Relaxed surfaces of Mg2Au5Al (Pbam)

Miller indices refer to the conventional cell with roughly a = 5.7 Å, b = 11.1 Å, c = 4.4 Å. A slab's termination, or an adsorbate's site, needn't be the most stable one. Unless it was free, the lattice is the bulk crystal's, which may come from another functional.

A (201) slab with O added as an adsorbate (8 Al, 40 Au, 16 Mg and 1 O atoms), relaxed in r2SCAN with the first 32 atoms held:
65
Lattice="10.3391 0 0 0 11.1437 0 0 0 22.1009" pbc="T T F"
Au 2.166 1.153 5.947
Mg 7.257 1.593 5.877
Mg 2.087 3.979 5.877
Au 7.336 4.419 5.947
Au 9.828 2.641 5.957
Au 4.658 2.931 5.957
Au 4.958 0.024 6.323
Al 10.157 0.051 6.287
Al 4.988 5.52 6.287
Au 10.127 5.548 6.323
Au 5.03 8.148 6.435
Au 10.2 8.568 6.435
Au 2.522 6.708 6.487
Mg 7.718 7.139 6.476
Mg 2.549 9.577 6.476
Au 7.691 10.008 6.487
Mg 3.614 1.599 8.245
Mg 8.783 3.973 8.245
Au 8.833 1.104 8.338
Au 3.663 4.467 8.338
Au 6.258 2.614 8.381
Au 1.088 2.957 8.381
Al 1.242 5.606 8.554
Al 6.412 11.109 8.554
Au 1.251 0.022 8.686
Au 6.421 5.55 8.686
Au 1.414 8.213 8.849
Au 6.584 8.503 8.849
Mg 4.049 7.191 8.887
Mg 9.218 9.525 8.887
Au 9.162 6.679 8.95
Au 3.992 10.037 8.95
Au 5.197 1.092 10.615
Mg 10.312 1.634 10.695
Mg 5.127 3.949 10.691
Au 0.051 4.504 10.703
Au 2.563 2.715 10.804
Au 7.791 2.937 10.75
Au 7.963 0.002 10.909
Au 2.76 5.633 10.884
Al 2.791 0.038 11.037
Al 7.909 5.537 11.023
Au 8.085 8.162 11.234
Au 2.911 8.5 11.241
Au 0.361 10.03 11.237
Au 5.463 6.643 11.298
Mg 5.583 9.523 11.3
Mg 0.388 7.181 11.464
Au 4.322 2.708 13.028
Au 1.533 1.113 13.066
Mg 6.735 1.511 13.147
Au 6.57 4.387 13.132
Au 9.359 2.582 13.178
Mg 1.503 3.983 13.242
Au 9.238 5.473 13.289
Au 4.305 10.995 13.274
Al 9.414 11.133 13.281
Al 4.254 5.578 13.433
Au 4.551 8.185 13.609
Au 7.074 9.952 13.596
Au 9.55 8.577 13.738
Mg 1.908 9.563 13.702
Mg 7.069 7.127 13.779
Au 1.348 6.965 13.99
O 2.723 5.178 14.126

A (201) slab with O added as an adsorbate (8 Al, 40 Au, 16 Mg and 1 O atoms), relaxed in r2SCAN with the first 32 atoms held:
65
Lattice="10.3391 0 0 0 11.1437 0 0 0 22.1009" pbc="T T F"
Au 2.166 1.153 5.947
Mg 7.257 1.593 5.877
Mg 2.087 3.979 5.877
Au 7.336 4.419 5.947
Au 9.828 2.641 5.957
Au 4.658 2.931 5.957
Au 4.958 0.024 6.323
Al 10.157 0.051 6.287
Al 4.988 5.52 6.287
Au 10.127 5.548 6.323
Au 5.03 8.148 6.435
Au 10.2 8.568 6.435
Au 2.522 6.708 6.487
Mg 7.718 7.139 6.476
Mg 2.549 9.577 6.476
Au 7.691 10.008 6.487
Mg 3.614 1.599 8.245
Mg 8.783 3.973 8.245
Au 8.833 1.104 8.338
Au 3.663 4.467 8.338
Au 6.258 2.614 8.381
Au 1.088 2.957 8.381
Al 1.242 5.606 8.554
Al 6.412 11.109 8.554
Au 1.251 0.022 8.686
Au 6.421 5.55 8.686
Au 1.414 8.213 8.849
Au 6.584 8.503 8.849
Mg 4.049 7.191 8.887
Mg 9.218 9.525 8.887
Au 9.162 6.679 8.95
Au 3.992 10.037 8.95
Au 0.017 4.465 10.628
Au 5.219 1.101 10.651
Mg 10.321 1.626 10.727
Au 2.683 2.713 10.659
Mg 5.168 3.969 10.703
Au 7.772 2.874 10.76
Au 2.798 5.635 10.912
Au 7.974 11.106 10.95
Al 2.756 0.068 11.013
Al 7.931 5.505 10.999
Au 5.563 6.702 11.244
Au 8.139 8.206 11.242
Au 2.846 8.598 11.282
Mg 5.563 9.534 11.307
Au 0.324 10.069 11.293
Mg 0.395 7.144 11.361
Au 1.631 1.369 13.008
Mg 1.492 4.127 13.099
Au 6.649 4.395 13.098
Au 4.219 -0.001 13.224
Mg 6.675 1.552 13.158
Au 9.371 2.588 13.193
Au 4.168 2.99 13.155
Au 9.334 5.459 13.253
Al 4.262 5.626 13.281
Al 9.472 0.022 13.506
Au 1.979 6.81 13.596
Au 4.55 8.274 13.612
Au 7.092 9.981 13.556
Mg 7.067 7.124 13.716
Au 9.654 8.129 13.708
Mg 1.913 9.672 13.918
O 0.15 10.168 14.493

A (201) slab with OH added as an adsorbate (8 Al, 40 Au, 1 H, 16 Mg and 1 O atoms), relaxed in r2SCAN with the first 32 atoms held:
66
Lattice="10.3391 0 0 0 11.1437 0 0 0 22.1009" pbc="T T F"
Au 2.166 1.153 5.947
Mg 7.257 1.593 5.877
Mg 2.087 3.979 5.877
Au 7.336 4.419 5.947
Au 9.828 2.641 5.957
Au 4.658 2.931 5.957
Au 4.958 0.024 6.323
Al 10.157 0.051 6.287
Al 4.988 5.52 6.287
Au 10.127 5.548 6.323
Au 5.03 8.148 6.435
Au 10.2 8.568 6.435
Au 2.522 6.708 6.487
Mg 7.718 7.139 6.476
Mg 2.549 9.577 6.476
Au 7.691 10.008 6.487
Mg 3.614 1.599 8.245
Mg 8.783 3.973 8.245
Au 8.833 1.104 8.338
Au 3.663 4.467 8.338
Au 6.258 2.614 8.381
Au 1.088 2.957 8.381
Al 1.242 5.606 8.554
Al 6.412 11.109 8.554
Au 1.251 0.022 8.686
Au 6.421 5.55 8.686
Au 1.414 8.213 8.849
Au 6.584 8.503 8.849
Mg 4.049 7.191 8.887
Mg 9.218 9.525 8.887
Au 9.162 6.679 8.95
Au 3.992 10.037 8.95
Au 2.707 2.723 10.633
Au 10.337 4.456 10.63
Au 5.231 1.116 10.66
Mg 10.331 1.612 10.726
Mg 5.171 3.976 10.714
Au 7.773 2.881 10.789
Au 2.78 5.627 10.927
Au 7.966 11.088 10.883
Al 2.789 0.069 11.012
Al 7.914 5.515 11.022
Au 5.52 6.715 11.245
Au 8.068 8.192 11.198
Au 2.907 8.578 11.244
Mg 0.412 7.147 11.271
Mg 5.586 9.563 11.356
Au 0.389 10.131 11.489
Au 1.726 1.429 12.995
Mg 1.476 4.17 13.108
Au 6.587 4.433 13.116
Mg 6.689 1.564 13.153
Au 9.4 2.513 13.2
Au 4.147 3.028 13.192
Au 9.281 5.416 13.268
Al 4.213 5.686 13.305
Au 4.26 11.139 13.255
Au 9.689 8.192 13.488
Au 1.929 6.882 13.581
Au 4.551 8.307 13.65
Au 7.167 10.002 13.647
Al 9.492 11.108 13.589
Mg 7.059 7.156 13.718
Mg 1.878 9.694 13.917
O 0.349 10.633 14.905
H 0.474 0.104 15.636

A (201) slab (8 Al, 40 Au and 16 Mg atoms), relaxed in r2SCAN with the first 32 atoms held:
64
Lattice="10.3391 0 0 0 11.1437 0 0 0 22.1009" pbc="T T F"
Au 2.166 1.153 5.947
Mg 7.257 1.593 5.877
Mg 2.087 3.979 5.877
Au 7.336 4.419 5.947
Au 9.828 2.641 5.957
Au 4.658 2.931 5.957
Au 4.958 0.024 6.323
Al 10.157 0.051 6.287
Al 4.988 5.52 6.287
Au 10.127 5.548 6.323
Au 5.03 8.148 6.435
Au 10.2 8.568 6.435
Au 2.522 6.708 6.487
Mg 7.718 7.139 6.476
Mg 2.549 9.577 6.476
Au 7.691 10.008 6.487
Mg 3.614 1.599 8.245
Mg 8.783 3.973 8.245
Au 8.833 1.104 8.338
Au 3.663 4.467 8.338
Au 6.258 2.614 8.381
Au 1.088 2.957 8.381
Al 1.242 5.606 8.554
Al 6.412 11.109 8.554
Au 1.251 0.022 8.686
Au 6.421 5.55 8.686
Au 1.414 8.213 8.849
Au 6.584 8.503 8.849
Mg 4.049 7.191 8.887
Mg 9.218 9.525 8.887
Au 9.162 6.679 8.95
Au 3.992 10.037 8.95
Au 5.19 1.109 10.641
Au 0.017 4.461 10.643
Mg 10.311 1.616 10.704
Mg 5.138 3.955 10.703
Au 2.601 2.656 10.752
Au 7.768 2.918 10.757
Au 2.775 5.593 10.923
Au 7.949 11.123 10.923
Al 2.779 0.041 11.044
Al 7.942 5.535 11.042
Au 8.103 8.195 11.223
Au 2.935 8.522 11.224
Au 5.53 6.687 11.258
Mg 0.404 7.172 11.347
Mg 5.575 9.545 11.347
Au 0.371 10.033 11.259
Au 1.499 1.141 13.1
Mg 6.638 1.566 13.122
Mg 1.47 4.017 13.124
Au 6.652 4.437 13.097
Au 9.338 2.577 13.151
Au 4.158 2.997 13.156
Al 4.202 5.637 13.309
Au 9.393 5.595 13.264
Au 4.233 11.122 13.266
Al 9.381 11.086 13.304
Au 1.859 6.739 13.639
Au 4.538 8.229 13.641
Au 9.705 8.493 13.638
Au 7.036 9.988 13.636
Mg 7.1 7.169 13.729
Mg 1.933 9.553 13.731

A (041) slab (8 Al, 40 Au and 16 Mg atoms), relaxed in r2SCAN:
64
Lattice="5.6278 0 0 0 20.6174 0 0 0 21.81" pbc="T T F"
Au 4.568 3.612 7.188
Mg 4.641 8.799 7.23
Au 3.874 13.921 7.188
Mg 3.801 19.108 7.23
Au 2.802 1.174 7.344
Au 0.012 11.482 7.344
Al 0.003 1.268 7.416
Mg 1.785 3.858 7.424
Au 0.325 6.245 7.368
Al 2.811 11.577 7.416
Mg 1.029 14.167 7.424
Au 2.489 16.554 7.368
Au 3.136 6.402 7.467
Au 1.782 9.128 7.544
Au 5.306 16.711 7.467
Au 1.032 19.437 7.544
Mg 4.631 5.168 9.502
Au 3.808 10.279 9.502
Mg 3.811 15.476 9.502
Au 4.634 20.588 9.502
Au 0.445 2.601 9.658
Al 2.747 7.836 9.651
Au 2.369 12.91 9.658
Al 0.067 18.144 9.651
Mg 1.865 0.232 9.842
Au 0.017 7.866 9.782
Mg 0.949 10.541 9.842
Au 2.797 18.175 9.782
Au 3.246 2.771 9.912
Au 5.196 13.08 9.912
Au 1.791 5.373 10.032
Au 1.023 15.682 10.032
Au 3.837 6.673 11.778
Au 4.605 16.982 11.778
Au 2.382 9.275 11.898
Au 0.432 19.584 11.898
Mg 4.679 1.505 11.968
Au 5.611 4.18 12.029
Mg 3.762 11.814 11.968
Au 2.831 14.489 12.029
Al 2.881 4.211 12.159
Au 5.183 9.445 12.152
Al 5.561 14.52 12.159
Au 3.259 19.754 12.152
Au 1.82 1.767 12.308
Mg 0.997 6.879 12.308
Au 0.994 12.076 12.308
Mg 1.817 17.187 12.308
Au 3.846 2.918 14.266
Au 2.492 5.644 14.344
Au 4.596 13.227 14.266
Au 0.322 15.953 14.344
Al 2.817 0.469 14.395
Au 5.303 5.802 14.442
Mg 3.842 8.188 14.386
Al 5.625 10.778 14.395
Au 3.139 16.11 14.442
Mg 4.599 18.497 14.386
Au 5.615 0.564 14.466
Au 2.826 10.873 14.466
Mg 0.987 3.247 14.58
Au 1.06 8.434 14.622
Mg 1.827 13.556 14.58
Au 1.754 18.743 14.622

A (041) slab with O added as an adsorbate (16 Al, 80 Au, 32 Mg and 1 O atoms), relaxed in r2SCAN with the first 64 atoms held:
129
Lattice="11.2557 0 0 0 20.6174 0 0 0 21.81" pbc="T T F"
Au 4.568 3.612 5.938
Au 10.196 3.612 5.938
Au 3.874 13.921 5.938
Au 9.502 13.921 5.938
Mg 4.641 8.799 5.98
Mg 10.269 8.799 5.98
Mg 3.801 19.108 5.98
Mg 9.429 19.108 5.98
Au 2.802 1.174 6.094
Au 8.429 1.174 6.094
Au 0.325 6.245 6.118
Au 5.952 6.245 6.118
Au 0.012 11.482 6.094
Au 5.64 11.482 6.094
Au 2.489 16.554 6.118
Au 8.117 16.554 6.118
Al 0.003 1.268 6.166
Al 5.631 1.268 6.166
Mg 1.785 3.858 6.174
Mg 7.413 3.858 6.174
Au 3.136 6.402 6.217
Au 8.764 6.402 6.217
Al 2.811 11.577 6.166
Al 8.439 11.577 6.166
Mg 1.029 14.167 6.174
Mg 6.656 14.167 6.174
Au 5.306 16.711 6.217
Au 10.934 16.711 6.217
Au 1.782 9.128 6.294
Au 7.41 9.128 6.294
Au 1.032 19.437 6.294
Au 6.659 19.437 6.294
Mg 4.631 5.168 8.252
Mg 10.259 5.168 8.252
Au 3.808 10.279 8.252
Au 9.436 10.279 8.252
Mg 3.811 15.476 8.252
Mg 9.439 15.476 8.252
Au 4.634 20.588 8.252
Au 10.262 20.588 8.252
Au 0.445 2.601 8.408
Au 6.073 2.601 8.408
Al 2.747 7.836 8.401
Al 8.375 7.836 8.401
Au 2.369 12.91 8.408
Au 7.997 12.91 8.408
Al 0.067 18.144 8.401
Al 5.695 18.144 8.401
Au 0.017 7.866 8.532
Au 5.644 7.866 8.532
Au 2.797 18.175 8.532
Au 8.425 18.175 8.532
Mg 1.865 0.232 8.592
Mg 7.493 0.232 8.592
Mg 0.949 10.541 8.592
Mg 6.576 10.541 8.592
Au 3.246 2.771 8.662
Au 8.873 2.771 8.662
Au 5.196 13.08 8.662
Au 10.824 13.08 8.662
Au 1.791 5.373 8.782
Au 7.419 5.373 8.782
Au 1.023 15.682 8.782
Au 6.651 15.682 8.782
Au 3.851 6.681 10.53
Au 9.483 6.673 10.529
Au 4.591 17.013 10.546
Au 10.206 16.975 10.526
Au 0.399 19.574 10.639
Mg 10.342 1.502 10.726
Au 2.404 9.28 10.66
Au 8.033 9.283 10.658
Mg 3.772 11.82 10.719
Mg 9.397 11.818 10.726
Au 5.999 19.6 10.736
Mg 4.702 1.487 10.773
Au 0.042 4.172 10.797
Au 5.63 4.188 10.788
Au 2.835 14.495 10.794
Au 8.456 14.486 10.777
Al 2.902 4.215 10.897
Al 8.535 4.22 10.901
Au 5.208 9.458 10.905
Au 10.832 9.454 10.9
Al 5.552 14.548 10.913
Al 11.184 14.513 10.902
Au 3.202 19.757 10.928
Au 8.847 19.782 10.898
Au 7.471 1.787 11.032
Mg 1.799 17.165 11.015
Mg 7.43 17.194 11.047
Au 1.871 1.748 11.116
Mg 1.009 6.888 11.062
Mg 6.647 6.888 11.057
Au 1.006 12.079 11.066
Au 6.629 12.095 11.056
Au 3.92 2.953 13.012
Au 9.56 2.961 13.002
Au 4.603 13.236 13.025
Au 10.223 13.219 13.042
Au 2.541 5.68 13.088
Au 8.181 5.668 13.096
Mg 3.876 8.213 13.141
Mg 9.512 8.199 13.144
Al 0.013 10.783 13.148
Al 5.648 10.792 13.146
Au 0.291 15.901 13.098
Au 5.921 15.99 13.116
Mg 10.113 18.504 13.133
Al 8.503 0.526 13.158
Au 5.353 5.839 13.208
Au 10.991 5.806 13.223
Au 2.847 10.878 13.232
Au 8.463 10.878 13.237
Au 8.743 16.083 13.19
Au 3.12 16.182 13.188
Al 2.705 0.461 13.261
Au 0.009 0.573 13.304
Mg 1.835 13.559 13.337
Mg 7.442 13.562 13.34
Au 1.489 18.629 13.295
Mg 4.542 18.569 13.331
Mg 1.071 3.256 13.378
Mg 6.701 3.312 13.361
Au 1.083 8.451 13.386
Au 6.725 8.451 13.377
Au 7.376 18.724 13.351
Au 5.98 0.706 13.454
O 3.972 20.244 14.079

A (041) slab with OH added as an adsorbate (16 Al, 80 Au, 1 H, 32 Mg and 1 O atoms), relaxed in r2SCAN with the first 64 atoms held:
130
Lattice="11.2557 0 0 0 20.6174 0 0 0 21.81" pbc="T T F"
Au 4.568 3.612 5.938
Au 10.196 3.612 5.938
Au 3.874 13.921 5.938
Au 9.502 13.921 5.938
Mg 4.641 8.799 5.98
Mg 10.269 8.799 5.98
Mg 3.801 19.108 5.98
Mg 9.429 19.108 5.98
Au 2.802 1.174 6.094
Au 8.429 1.174 6.094
Au 0.325 6.245 6.118
Au 5.952 6.245 6.118
Au 0.012 11.482 6.094
Au 5.64 11.482 6.094
Au 2.489 16.554 6.118
Au 8.117 16.554 6.118
Al 0.003 1.268 6.166
Al 5.631 1.268 6.166
Mg 1.785 3.858 6.174
Mg 7.413 3.858 6.174
Au 3.136 6.402 6.217
Au 8.764 6.402 6.217
Al 2.811 11.577 6.166
Al 8.439 11.577 6.166
Mg 1.029 14.167 6.174
Mg 6.656 14.167 6.174
Au 5.306 16.711 6.217
Au 10.934 16.711 6.217
Au 1.782 9.128 6.294
Au 7.41 9.128 6.294
Au 1.032 19.437 6.294
Au 6.659 19.437 6.294
Mg 4.631 5.168 8.252
Mg 10.259 5.168 8.252
Au 3.808 10.279 8.252
Au 9.436 10.279 8.252
Mg 3.811 15.476 8.252
Mg 9.439 15.476 8.252
Au 4.634 20.588 8.252
Au 10.262 20.588 8.252
Au 0.445 2.601 8.408
Au 6.073 2.601 8.408
Al 2.747 7.836 8.401
Al 8.375 7.836 8.401
Au 2.369 12.91 8.408
Au 7.997 12.91 8.408
Al 0.067 18.144 8.401
Al 5.695 18.144 8.401
Au 0.017 7.866 8.532
Au 5.644 7.866 8.532
Au 2.797 18.175 8.532
Au 8.425 18.175 8.532
Mg 1.865 0.232 8.592
Mg 7.493 0.232 8.592
Mg 0.949 10.541 8.592
Mg 6.576 10.541 8.592
Au 3.246 2.771 8.662
Au 8.873 2.771 8.662
Au 5.196 13.08 8.662
Au 10.824 13.08 8.662
Au 1.791 5.373 8.782
Au 7.419 5.373 8.782
Au 1.023 15.682 8.782
Au 6.651 15.682 8.782
Au 3.851 6.675 10.528
Au 9.49 6.664 10.532
Au 4.57 16.994 10.538
Au 10.216 16.963 10.53
Au 0.378 19.574 10.649
Mg 4.676 1.53 10.726
Mg 10.314 1.515 10.682
Au 5.67 4.241 10.74
Au 2.405 9.272 10.662
Au 8.034 9.276 10.652
Mg 3.769 11.821 10.72
Mg 9.398 11.809 10.723
Au 5.984 19.585 10.678
Au 0.04 4.157 10.831
Au 2.83 14.508 10.795
Au 8.454 14.49 10.789
Al 2.858 4.225 10.887
Al 8.544 4.216 10.896
Au 10.834 9.442 10.906
Au 5.208 9.454 10.906
Al 5.553 14.527 10.91
Al 11.184 14.497 10.893
Au 3.192 19.834 10.925
Au 8.81 19.755 10.884
Au 7.441 1.79 11.046
Mg 1.006 6.878 11.076
Mg 6.648 6.894 11.072
Au 1.007 12.071 11.066
Au 6.635 12.078 11.051
Mg 1.776 17.211 11.085
Mg 7.416 17.185 11.057
Au 1.844 1.797 11.218
Au 4.064 3.14 12.926
Au 9.545 2.949 13.025
Au 4.617 13.208 13.028
Au 10.215 13.178 13.038
Au 10.882 0.416 13.137
Al 8.308 0.475 13.138
Au 8.199 5.648 13.096
Au 2.547 5.663 13.111
Mg 3.891 8.192 13.134
Mg 9.524 8.176 13.137
Al 0.028 10.756 13.15
Al 5.665 10.77 13.149
Au 0.255 15.862 13.091
Au 5.868 15.963 13.106
Mg 10.196 18.401 13.123
Au 5.382 5.825 13.245
Au 8.462 10.847 13.241
Au 2.855 10.868 13.231
Au 8.693 16.096 13.219
Au 3.051 16.192 13.217
Mg 4.528 18.568 13.159
Au 5.587 0.632 13.278
Au 11.006 5.762 13.252
Mg 7.442 13.545 13.339
Mg 1.847 13.552 13.334
Au 1.737 19.012 13.335
Al 2.941 0.712 13.402
Mg 6.751 3.267 13.374
Au 1.103 8.421 13.396
Au 6.732 8.425 13.395
Au 7.324 18.716 13.363
Mg 1.084 3.179 13.564
O 1.978 1.685 14.631
H 1.486 1.181 15.288

A (041) slab with OH added as an adsorbate (16 Al, 80 Au, 1 H, 32 Mg and 1 O atoms), relaxed in r2SCAN with the first 64 atoms held:
130
Lattice="11.2557 0 0 0 20.6174 0 0 0 21.81" pbc="T T F"
Au 4.568 3.612 5.938
Au 10.196 3.612 5.938
Au 3.874 13.921 5.938
Au 9.502 13.921 5.938
Mg 4.641 8.799 5.98
Mg 10.269 8.799 5.98
Mg 3.801 19.108 5.98
Mg 9.429 19.108 5.98
Au 2.802 1.174 6.094
Au 8.429 1.174 6.094
Au 0.325 6.245 6.118
Au 5.952 6.245 6.118
Au 0.012 11.482 6.094
Au 5.64 11.482 6.094
Au 2.489 16.554 6.118
Au 8.117 16.554 6.118
Al 0.003 1.268 6.166
Al 5.631 1.268 6.166
Mg 1.785 3.858 6.174
Mg 7.413 3.858 6.174
Au 3.136 6.402 6.217
Au 8.764 6.402 6.217
Al 2.811 11.577 6.166
Al 8.439 11.577 6.166
Mg 1.029 14.167 6.174
Mg 6.656 14.167 6.174
Au 5.306 16.711 6.217
Au 10.934 16.711 6.217
Au 1.782 9.128 6.294
Au 7.41 9.128 6.294
Au 1.032 19.437 6.294
Au 6.659 19.437 6.294
Mg 4.631 5.168 8.252
Mg 10.259 5.168 8.252
Au 3.808 10.279 8.252
Au 9.436 10.279 8.252
Mg 3.811 15.476 8.252
Mg 9.439 15.476 8.252
Au 4.634 20.588 8.252
Au 10.262 20.588 8.252
Au 0.445 2.601 8.408
Au 6.073 2.601 8.408
Al 2.747 7.836 8.401
Al 8.375 7.836 8.401
Au 2.369 12.91 8.408
Au 7.997 12.91 8.408
Al 0.067 18.144 8.401
Al 5.695 18.144 8.401
Au 0.017 7.866 8.532
Au 5.644 7.866 8.532
Au 2.797 18.175 8.532
Au 8.425 18.175 8.532
Mg 1.865 0.232 8.592
Mg 7.493 0.232 8.592
Mg 0.949 10.541 8.592
Mg 6.576 10.541 8.592
Au 3.246 2.771 8.662
Au 8.873 2.771 8.662
Au 5.196 13.08 8.662
Au 10.824 13.08 8.662
Au 1.791 5.373 8.782
Au 7.419 5.373 8.782
Au 1.023 15.682 8.782
Au 6.651 15.682 8.782
Au 3.85 6.674 10.525
Au 9.486 6.665 10.525
Au 4.597 16.979 10.527
Au 10.212 17.006 10.528
Au 8.007 9.275 10.612
Mg 4.676 1.504 10.718
Mg 10.303 1.508 10.727
Au 2.426 9.278 10.698
Mg 3.757 11.773 10.734
Mg 9.361 11.812 10.719
Au 0.417 19.598 10.659
Au 6.043 19.582 10.657
Au 5.612 4.17 10.793
Au 11.246 4.175 10.775
Au 2.849 14.494 10.795
Au 8.418 14.495 10.798
Al 2.885 4.23 10.917
Al 8.519 4.2 10.9
Au 10.827 9.453 10.893
Al 5.546 14.494 10.917
Al 11.153 14.563 10.903
Au 3.241 19.763 10.907
Au 8.869 19.757 10.902
Mg 6.633 6.826 10.995
Au 0.94 12.136 10.997
Mg 1.796 17.196 11.049
Au 1.817 1.78 11.06
Au 7.446 1.764 11.066
Mg 1.006 6.878 11.055
Au 5.196 9.388 11.107
Au 6.607 12.033 11.057
Mg 7.423 17.188 11.08
Au 3.856 2.928 13.024
Au 9.489 2.92 13.05
Au 4.566 13.085 13.036
Au 10.174 13.262 13
Al 2.818 0.487 13.148
Au 8.179 5.579 13.103
Au 2.544 5.701 13.121
Al 11.16 10.804 13.126
Au 5.885 15.915 13.095
Au 0.26 15.993 13.099
Mg 4.598 18.518 13.131
Al 8.446 0.48 13.152
Au 5.616 0.567 13.229
Au 11.236 0.577 13.24
Au 5.335 5.841 13.193
Au 10.989 5.755 13.204
Mg 9.674 8.166 13.166
Au 7.049 8.251 13.234
Au 2.464 11.063 13.228
Au 8.7 16.12 13.234
Au 3.092 16.188 13.2
Mg 10.194 18.512 13.151
Mg 1.024 3.249 13.344
Mg 6.628 3.246 13.341
Au 1.174 8.456 13.337
Al 5.807 10.722 13.269
Au 8.46 10.854 13.307
Mg 1.79 13.68 13.337
Mg 3.957 8.266 13.396
Mg 7.401 13.529 13.351
Au 1.724 18.781 13.376
Au 7.381 18.763 13.4
O 4.849 9.744 14.483
H 4.41 10.209 15.204

A (041) slab (16 Al, 80 Au and 32 Mg atoms), relaxed in r2SCAN with the first 64 atoms held:
128
Lattice="11.2557 0 0 0 20.6174 0 0 0 21.81" pbc="T T F"
Au 4.568 3.612 5.938
Au 10.196 3.612 5.938
Au 3.874 13.921 5.938
Au 9.502 13.921 5.938
Mg 4.641 8.799 5.98
Mg 10.269 8.799 5.98
Mg 3.801 19.108 5.98
Mg 9.429 19.108 5.98
Au 2.802 1.174 6.094
Au 8.429 1.174 6.094
Au 0.325 6.245 6.118
Au 5.952 6.245 6.118
Au 0.012 11.482 6.094
Au 5.64 11.482 6.094
Au 2.489 16.554 6.118
Au 8.117 16.554 6.118
Al 0.003 1.268 6.166
Al 5.631 1.268 6.166
Mg 1.785 3.858 6.174
Mg 7.413 3.858 6.174
Au 3.136 6.402 6.217
Au 8.764 6.402 6.217
Al 2.811 11.577 6.166
Al 8.439 11.577 6.166
Mg 1.029 14.167 6.174
Mg 6.656 14.167 6.174
Au 5.306 16.711 6.217
Au 10.934 16.711 6.217
Au 1.782 9.128 6.294
Au 7.41 9.128 6.294
Au 1.032 19.437 6.294
Au 6.659 19.437 6.294
Mg 4.631 5.168 8.252
Mg 10.259 5.168 8.252
Au 3.808 10.279 8.252
Au 9.436 10.279 8.252
Mg 3.811 15.476 8.252
Mg 9.439 15.476 8.252
Au 4.634 20.588 8.252
Au 10.262 20.588 8.252
Au 0.445 2.601 8.408
Au 6.073 2.601 8.408
Al 2.747 7.836 8.401
Al 8.375 7.836 8.401
Au 2.369 12.91 8.408
Au 7.997 12.91 8.408
Al 0.067 18.144 8.401
Al 5.695 18.144 8.401
Au 0.017 7.866 8.532
Au 5.644 7.866 8.532
Au 2.797 18.175 8.532
Au 8.425 18.175 8.532
Mg 1.865 0.232 8.592
Mg 7.493 0.232 8.592
Mg 0.949 10.541 8.592
Mg 6.576 10.541 8.592
Au 3.246 2.771 8.662
Au 8.873 2.771 8.662
Au 5.196 13.08 8.662
Au 10.824 13.08 8.662
Au 1.791 5.373 8.782
Au 7.419 5.373 8.782
Au 1.023 15.682 8.782
Au 6.651 15.682 8.782
Au 3.847 6.67 10.527
Au 9.476 6.669 10.527
Au 4.594 16.977 10.526
Au 10.221 16.977 10.526
Mg 4.677 1.513 10.72
Mg 10.304 1.512 10.72
Au 2.399 9.272 10.658
Au 8.028 9.273 10.658
Mg 3.766 11.819 10.72
Mg 9.394 11.819 10.721
Au 0.411 19.581 10.66
Au 6.039 19.579 10.659
Au 5.612 4.193 10.79
Au 11.243 4.192 10.79
Au 2.831 14.501 10.791
Au 8.458 14.5 10.791
Al 2.883 4.213 10.905
Al 8.509 4.215 10.905
Au 5.2 9.451 10.904
Au 10.828 9.451 10.903
Al 5.562 14.521 10.906
Al 11.189 14.521 10.906
Au 3.239 19.765 10.902
Au 8.866 19.763 10.902
Au 1.813 1.773 11.067
Au 7.444 1.775 11.066
Mg 1.011 6.881 11.072
Mg 6.638 6.881 11.071
Au 1.001 12.08 11.063
Au 6.629 12.079 11.061
Mg 1.802 17.191 11.07
Mg 7.43 17.191 11.071
Au 3.847 2.925 13.036
Au 9.475 2.924 13.032
Au 4.597 13.226 13.033
Au 10.225 13.226 13.034
Au 2.53 5.632 13.108
Au 8.159 5.634 13.108
Mg 3.853 8.193 13.134
Mg 9.482 8.193 13.134
Al 0 10.783 13.15
Au 0.282 15.941 13.106
Au 5.912 15.94 13.105
Mg 4.591 18.503 13.134
Mg 10.216 18.503 13.131
Al 2.819 0.48 13.151
Al 8.444 0.48 13.15
Au 5.604 0.568 13.222
Au 11.23 0.568 13.225
Au 5.341 5.824 13.223
Au 10.969 5.822 13.221
Al 5.629 10.784 13.15
Au 2.833 10.873 13.227
Au 8.459 10.872 13.227
Au 3.1 16.139 13.219
Au 8.728 16.135 13.219
Mg 0.989 3.251 13.345
Mg 6.618 3.253 13.341
Mg 1.825 13.562 13.339
Mg 7.453 13.559 13.339
Au 1.069 8.449 13.39
Au 6.698 8.448 13.389
Au 1.748 18.765 13.385
Au 7.373 18.766 13.387

A (201) slab with H added as an adsorbate (8 Al, 40 Au, 1 H and 16 Mg atoms), relaxed in RPBE with the first 32 atoms held:
65
Lattice="10.5781 0 0 0 11.3253 0 0 0 22.3121" pbc="T T F"
Au 5.97 1.105 5.839
Au 0.681 4.557 5.839
Au 3.203 2.674 5.91
Au 8.492 2.988 5.91
Mg 0.552 1.68 5.959
Mg 5.841 3.983 5.959
Au 8.814 0.002 6.306
Au 3.525 5.661 6.306
Al 3.595 0.098 6.36
Al 8.884 5.564 6.36
Au 8.874 8.207 6.426
Au 3.585 8.781 6.426
Au 6.319 6.774 6.49
Au 1.03 10.214 6.49
Mg 1.063 7.276 6.602
Mg 6.352 9.712 6.602
Mg 7.373 1.615 8.231
Mg 2.084 4.048 8.231
Au 2.174 1.141 8.398
Au 7.463 4.522 8.398
Au 10.082 2.667 8.479
Au 4.793 2.996 8.479
Al 4.977 5.677 8.595
Al 10.266 11.311 8.595
Au 4.992 0.014 8.81
Au 10.281 5.648 8.81
Au 5.133 8.303 8.935
Au 10.422 8.685 8.935
Mg 7.852 7.317 8.956
Mg 2.563 9.671 8.956
Au 2.519 6.765 9.064
Au 7.808 10.223 9.064
Au 8.969 1.097 10.745
Mg 3.662 1.659 10.838
Au 6.389 2.712 10.842
Mg 8.946 4.015 10.839
Au 3.728 4.594 10.753
Au 1.08 2.996 10.881
Au 1.229 0.021 11.03
Au 6.531 5.744 11.01
Al 6.508 0.053 11.181
Al 1.239 5.637 11.178
Au 1.422 8.323 11.317
Au 9.352 6.819 11.415
Au 6.678 8.697 11.359
Au 4.042 10.261 11.511
Mg 9.401 9.72 11.614
Mg 4.126 7.317 11.68
Mg 10.469 1.536 13.214
Mg 5.214 4.167 13.169
Au 5.283 1.278 13.297
Au 2.57 2.693 13.263
Au 10.478 4.501 13.326
Al 2.059 10.087 13.256
Au 7.931 3.072 13.371
Al 8.034 5.685 13.448
Au 7.85 0.085 13.541
Au 2.611 5.61 13.49
Mg 0.407 7.399 13.853
Au 8.23 8.273 13.943
Mg 5.622 9.699 13.88
Au 5.756 6.754 14.069
H 3.894 2.073 14.238
Au 10.333 10.213 14.233
Au 3.329 8.215 14.355
